Relaxed crystal structures

KNb3O8 (Cmmm), relaxed in r2SCAN:
{"group": "Cmmm", "cell": {"a": 27.63, "b": 16.13, "c": 3.936}, "sites": [["K", "4e", 0.25, 0.25, 0], ["K", "4g", 0.4062, 0, 0], ["Nb", "8p", 0.0677, 0.1162, 0], ["Nb", "8q", 0.1637, 0.1217, 0.5], ["Nb", "8q", 0.0715, 0.282, 0.5], ["O", "4g", 0.0705, 0, 0], ["O", "4i", 0, 0.1188, 0], ["O", "8q", 0.0729, 0.1247, 0.5], ["O", "8p", 0.1427, 0.1201, 0], ["O", "8p", 0.0694, 0.2445, 0], ["O", "4h", 0.1599, 0, 0.5], ["O", "4j", 0, 0.2735, 0.5], ["O", "8q", 0.1381, 0.2377, 0.5], ["O", "8q", 0.2255, 0.1439, 0.5], ["O", "8q", 0.0813, 0.3895, 0.5]]}

KNb5O8 (P4/m), relaxed in r2SCAN:
{"group": "P4/m", "cell": {"a": 6.615, "c": 4.089}, "sites": [["K", "1c", 0.5, 0.5, 0], ["Nb", "1a", 0, 0, 0], ["Nb", "4k", 0.2931, 0.8897, 0.5], ["O", "4j", 0.2949, 0.8858, 0], ["O", "4k", 0.3993, 0.192, 0.5]]}

Nb20WO53 (P4/m), relaxed in r2SCAN:
{"group": "P4/m", "cell": {"a": 17.216, "c": 3.853}, "sites": [["W", "1a", 0, 0, 0], ["Nb", "4j", 0.2163, 0.9529, 0], ["Nb", "4j", 0.263, 0.167, 0], ["Nb", "4k", 0.3642, 0.899, 0.5], ["Nb", "4k", 0.4172, 0.1257, 0.5], ["Nb", "4k", 0.3127, 0.6716, 0.5], ["O", "1b", 0, 0, 0.5], ["O", "4j", 0.1073, 0.9732, 0], ["O", "4k", 0.2404, 0.9396, 0.5], ["O", "4k", 0.2854, 0.1636, 0.5], ["O", "4j", 0.2438, 0.0562, 0], ["O", "4j", 0.1915, 0.8386, 0], ["O", "4j", 0.3362, 0.916, 0], ["O", "4j", 0.3875, 0.136, 0], ["O", "4j", 0.278, 0.6984, 0], ["O", "4k", 0.3875, 0.0225, 0.5], ["O", "4k", 0.3367, 0.7977, 0.5], ["O", "4k", 0.4136, 0.2428, 0.5], ["O", "4k", 0.4732, 0.8849, 0.5], ["O", "4k", 0.4034, 0.6346, 0.5]]}

K4Nb20WO55 (P4/m), relaxed in r2SCAN:
{"group": "P4/m", "cell": {"a": 18.734, "c": 3.854}, "sites": [["K", "4j", 0.5006, 0.2237, 0], ["W", "1a", 0, 0, 0], ["Nb", "4j", 0.1818, 0.907, 0], ["Nb", "4j", 0.2705, 0.0875, 0], ["Nb", "4k", 0.319, 0.8471, 0.5], ["Nb", "4k", 0.4058, 0.0369, 0.5], ["Nb", "4k", 0.2185, 0.6624, 0.5], ["O", "1b", 0, 0, 0.5], ["O", "4j", 0.0894, 0.951, 0], ["O", "4k", 0.1976, 0.8986, 0.5], ["O", "4k", 0.293, 0.0915, 0.5], ["O", "4j", 0.2292, -0.0012, 0], ["O", "4j", 0.1391, 0.8116, 0], ["O", "4j", 0.2846, 0.8581, 0], ["O", "4j", 0.3779, 0.042, 0], ["O", "4j", 0.1849, 0.6703, 0], ["O", "4k", 0.352, 0.9453, 0.5], ["O", "4k", 0.2626, 0.7516, 0.5], ["O", "4k", 0.4225, 0.1345, 0.5], ["O", "2f", 0.5, 0, 0.5], ["O", "4k", 0.4024, 0.8057, 0.5], ["O", "4k", 0.2843, 0.5971, 0.5]]}

Nb7VO20 (Immm), relaxed in PBEsol:
{"group": "Immm", "cell": {"a": 20.283, "b": 20.203, "c": 3.787}, "sites": [["V", "4e", 0.4017, 0, 0], ["Nb", "4g", 0, 0.4056, 0], ["Nb", "4e", 0.1332, 0, 0], ["Nb", "4g", 0, 0.131, 0], ["Nb", "8n", 0.2665, 0.1367, 0], ["Nb", "8n", 0.1327, 0.2692, 0], ["O", "4f", 0.3535, 0.5, 0], ["O", "4h", 0, 0.1449, 0.5], ["O", "8n", 0.3512, 0.2094, 0], ["O", "8n", 0.208, 0.3537, 0], ["O", "4f", 0.0679, 0.5, 0], ["O", "4h", 0, 0.4356, 0.5], ["O", "8n", 0.0712, 0.0705, 0], ["O", "8n", 0.2058, 0.2064, 0], ["O", "8n", 0.212, 0.0681, 0], ["O", "8n", 0.068, 0.2107, 0], ["O", "8n", 0.353, 0.0643, 0], ["O", "8n", 0.0687, 0.3492, 0]]}

Nb7VO20 (Immm), no spin, relaxed in r2SCAN:
{"group": "Immm", "cell": {"a": 20.36, "b": 20.269, "c": 3.787}, "sites": [["V", "4e", 0.401, 0, 0], ["Nb", "4g", 0, 0.4051, 0], ["Nb", "4e", 0.1329, 0, 0], ["Nb", "4g", 0, 0.1307, 0], ["Nb", "8n", 0.2657, 0.1367, 0], ["Nb", "8n", 0.1324, 0.2689, 0], ["O", "4f", 0.354, 0.5, 0], ["O", "4h", 0, 0.1447, 0.5], ["O", "8n", 0.3511, 0.2096, 0], ["O", "8n", 0.2085, 0.3535, 0], ["O", "4f", 0.0681, 0.5, 0], ["O", "4h", 0, 0.4352, 0.5], ["O", "8n", 0.0709, 0.0702, 0], ["O", "8n", 0.2054, 0.2063, 0], ["O", "8n", 0.2116, 0.0683, 0], ["O", "8n", 0.0681, 0.2106, 0], ["O", "8n", 0.3528, 0.0641, 0], ["O", "8n", 0.0685, 0.349, 0]]}

KNb5O13 (Fmmm), no spin, relaxed in r2SCAN:
{"group": "Fmmm", "cell": {"a": 29.759, "b": 20.805, "c": 3.792}, "sites": [["K", "8g", 0.0784, 0, 0.5], ["Nb", "16o", 0.1982, 0.183, 0], ["Nb", "16o", 0.0635, 0.18, 0], ["Nb", "8g", 0.2012, 0, 0], ["O", "16o", 0.2144, 0.2067, 0.5], ["O", "16o", 0.0714, 0.2054, 0.5], ["O", "16o", 0.0672, 0.0963, 0], ["O", "8g", 0.2187, 0, 0.5], ["O", "8g", 0.1433, 0, 0], ["O", "8h", 0, 0.1904, 0], ["O", "16o", 0.1397, 0.1883, 0], ["O", "16o", 0.2098, 0.0979, 0]]}

Nb18Mo2O51 (C2/m), relaxed in PBEsol:
{"group": "C2/m", "cell": {"a": 28.895, "b": 3.78, "c": 23.559, "beta": 127.96}, "sites": [["Mo", "4i", 0.4155, 0, 0.4256], ["Nb", "4i", 0.066, 0, 0.0009], ["Nb", "4i", 0.1706, 0, 0.2076], ["Nb", "4i", 0.9619, 0, 0.7946], ["Nb", "4i", 0.2758, 0, 0.4241], ["Nb", "4i", 0.8561, 0, 0.5791], ["Nb", "4i", 0.199, 0, -0.0029], ["Nb", "4i", 0.3032, 0, 0.2026], ["Nb", "4i", 0.0972, 0, 0.7932], ["Nb", "4i", 0.9903, 0, 0.5799], ["O", "4i", 0.5753, 0, 0.0022], ["O", "4i", 0.6857, 0, 0.224], ["O", "4i", 0.4614, 0, 0.7788], ["O", "4i", 0.8, 0, 0.4519], ["O", "4i", 0.3466, 0, 0.5488], ["O", "4i", 0.7191, 0, -0.0005], ["O", "4i", 0.8306, 0, 0.222], ["O", "4i", 0.6096, 0, 0.7791], ["O", "4i", 0.4941, 0, 0.5509], ["O", "4i", 0.9406, 0, 0.4475], ["O", "2a", 0, 0, 0], ["O", "4i", 0.1103, 0, 0.2186], ["O", "4i", 0.2154, 0, 0.4318], ["O", "4i", 0.1244, 0, 0.1087], ["O", "4i", 0.0147, 0, 0.8934], ["O", "4i", 0.2377, 0, 0.3309], ["O", "4i", 0.9072, 0, 0.6727], ["O", "4i", 0.138, 0, -0.0026], ["O", "4i", 0.2515, 0, 0.2205], ["O", "4i", 0.0307, 0, 0.7826], ["O", "4i", 0.9228, 0, 0.5655], ["O", "4i", 0.3632, 0, 0.4378], ["O", "4i", 0.258, 0, 0.1057], ["O", "4i", 0.1529, 0, 0.8915], ["O", "4i", 0.0445, 0, 0.6729], ["O", "4i", 0.3766, 0, 0.3351]]}

TaNb7O20 (Immm), relaxed in r2SCAN:
{"group": "Immm", "cell": {"a": 20.446, "b": 20.45, "c": 3.804}, "sites": [["Ta", "4e", 0.1326, 0, 0], ["Nb", "4g", 0, 0.4005, 0], ["Nb", "4e", 0.4002, 0, 0], ["Nb", "4g", 0, 0.1301, 0], ["Nb", "8n", 0.2661, 0.1354, 0], ["Nb", "8n", 0.1348, 0.2662, 0], ["O", "4f", 0.3551, 0.5, 0], ["O", "4h", 0, 0.1443, 0.5], ["O", "8n", 0.3512, 0.2102, 0], ["O", "8n", 0.2106, 0.3515, 0], ["O", "4f", 0.0665, 0.5, 0], ["O", "4h", 0, 0.4335, 0.5], ["O", "8n", 0.07, 0.0695, 0], ["O", "8n", 0.2061, 0.2061, 0], ["O", "8n", 0.2097, 0.0691, 0], ["O", "8n", 0.0693, 0.21, 0], ["O", "8n", 0.3474, 0.0687, 0], ["O", "8n", 0.0687, 0.3477, 0]]}

Nb7VO20 (Immm), relaxed in r2SCAN:
{"group": "Immm", "cell": {"a": 20.36, "b": 20.268, "c": 3.787}, "sites": [["V", "4e", 0.4011, 0, 0], ["Nb", "4g", 0, 0.4051, 0], ["Nb", "4e", 0.1329, 0, 0], ["Nb", "4g", 0, 0.1307, 0], ["Nb", "8n", 0.2657, 0.1366, 0], ["Nb", "8n", 0.1324, 0.2689, 0], ["O", "4f", 0.354, 0.5, 0], ["O", "4h", 0, 0.1447, 0.5], ["O", "8n", 0.3511, 0.2097, 0], ["O", "8n", 0.2085, 0.3535, 0], ["O", "4f", 0.0681, 0.5, 0], ["O", "4h", 0, 0.4352, 0.5], ["O", "8n", 0.0709, 0.0702, 0], ["O", "8n", 0.2054, 0.2062, 0], ["O", "8n", 0.2116, 0.0683, 0], ["O", "8n", 0.0681, 0.2106, 0], ["O", "8n", 0.3528, 0.0641, 0], ["O", "8n", 0.0685, 0.349, 0]]}
